Relaxed structures: InAs/In0.25Al0.75As0.375Sb0.625 on AlSb(001)

Each layer is strained to the substrate's lattice, and an alloy is one quasirandom cell.

Bulk In0.25Al0.75As0.375Sb0.625, strained in its (001) plane (12 Al, 6 As, 4 In and 10 Sb atoms), relaxed in r2SCAN+rVV10:
32
Lattice="8.7186 0 0 0 8.7186 0 0 0 11.9301" pbc="T T T"
Al 8.69 4.502 0.702
Al 4.389 4.387 0.808
Al 8.702 8.584 0.863
Al 4.381 8.664 0.965
Sb 2.158 4.474 2.213
As 2.165 8.582 2.195
Sb 6.566 4.393 2.308
As 6.561 8.666 2.282
In 2.114 2.076 3.66
Al 6.616 2.056 3.66
Al 2.196 6.645 3.751
Al 6.531 6.647 3.75
As 8.712 6.582 4.97
As 8.617 2.144 5.074
As 4.378 6.586 5.12
Sb 4.448 2.158 5.247
In 8.677 4.395 6.488
Al 4.389 4.531 6.592
Al 4.386 8.568 6.635
In 8.679 8.689 6.552
Sb 2.221 4.489 8.139
Sb 6.487 4.409 8.247
Sb 2.226 8.593 8.151
Sb 6.481 8.672 8.254
In 2.205 2.173 9.7
Al 6.519 2.166 9.723
Al 2.071 6.555 9.823
Al 6.646 6.555 9.83
Sb 4.367 6.568 11.249
As 8.708 6.581 11.246
Sb 8.647 2.151 11.322
Sb 4.438 2.132 11.365

A superlattice of the two layers (19 Al, 35 As, 29 In and 13 Sb atoms), relaxed in r2SCAN:
96
Lattice="8.7186 0 0 0 8.7186 0 0 0 35.8881" pbc="T T T"
In 8.696 4.391 0.575
In 4.366 4.47 0.618
In 4.365 8.633 0.716
In 8.699 8.693 0.666
As 2.162 4.381 2.109
As 6.544 4.399 2.144
As 2.16 8.706 2.18
As 6.546 8.689 2.211
In 2.177 2.199 3.65
In 6.534 2.198 3.656
In 2.156 6.527 3.686
In 6.555 6.528 3.725
As 4.354 2.191 5.176
As 8.717 2.191 5.177
As 0.006 6.533 5.233
As 4.346 6.533 5.195
In 0.001 0.016 6.714
In 4.354 0.006 6.699
In 0.001 4.348 6.727
In 4.354 4.358 6.712
As 2.182 0.005 8.231
As 6.533 0.004 8.226
As 2.182 4.356 8.233
As 6.533 4.357 8.228
In 2.182 2.183 9.749
In 6.535 2.183 9.748
In 2.181 6.536 9.746
In 6.536 6.537 9.744
As 0.001 2.187 11.259
As 4.358 2.188 11.263
As 0 6.528 11.262
As 4.359 6.529 11.269
In 0.004 0 12.758
In 4.357 0.004 12.763
In 0.004 4.354 12.797
In 4.358 4.352 12.802
As 2.179 0.002 14.273
As 6.542 0.012 14.259
As 2.179 4.349 14.332
As 6.543 4.341 14.32
In 2.173 2.146 15.834
In 6.55 2.145 15.834
In 2.187 6.564 15.807
In 6.535 6.565 15.771
As 4.381 6.569 17.324
As 8.701 6.574 17.313
As 0.004 2.137 17.389
As 4.361 2.13 17.361
Al 4.381 4.362 18.538
Al 8.703 4.39 18.554
Al 4.375 8.692 18.703
Al 8.711 8.674 18.713
Sb 2.192 4.458 20.019
As 2.192 8.607 20
Sb 6.533 4.36 20.09
As 6.535 8.703 20.07
In 2.148 2.079 21.497
Al 6.592 2.058 21.492
Al 2.205 6.65 21.543
Al 6.525 6.648 21.52
As 8.707 6.582 22.769
As 8.621 2.145 22.886
As 4.385 6.585 22.937
Sb 4.455 2.157 23.115
In 8.676 4.397 24.316
Al 4.392 4.54 24.436
In 8.677 8.686 24.379
Al 4.39 8.557 24.479
Sb 2.222 4.492 25.986
Sb 2.226 8.588 25.999
Sb 6.488 4.41 26.098
Sb 6.483 8.669 26.106
In 2.215 2.172 27.561
Al 6.515 2.166 27.587
Al 2.079 6.552 27.686
Al 6.643 6.553 27.694
Sb 4.372 6.562 29.143
As 8.711 6.578 29.102
Sb 8.647 2.15 29.184
Sb 4.442 2.135 29.258
Al 8.692 4.506 30.498
Al 4.396 4.386 30.66
Al 8.704 8.576 30.657
Al 4.387 8.663 30.802
Sb 2.135 4.481 32.041
As 2.142 8.576 32.015
Sb 6.599 4.402 32.149
As 6.593 8.656 32.115
Al 6.677 2.05 33.494
In 2.046 2.072 33.483
Al 2.166 6.652 33.6
Al 6.558 6.652 33.628
Sb 4.445 2.146 34.942
As 0.007 6.591 34.931
As 4.355 6.601 34.906
As 8.616 2.135 35.017
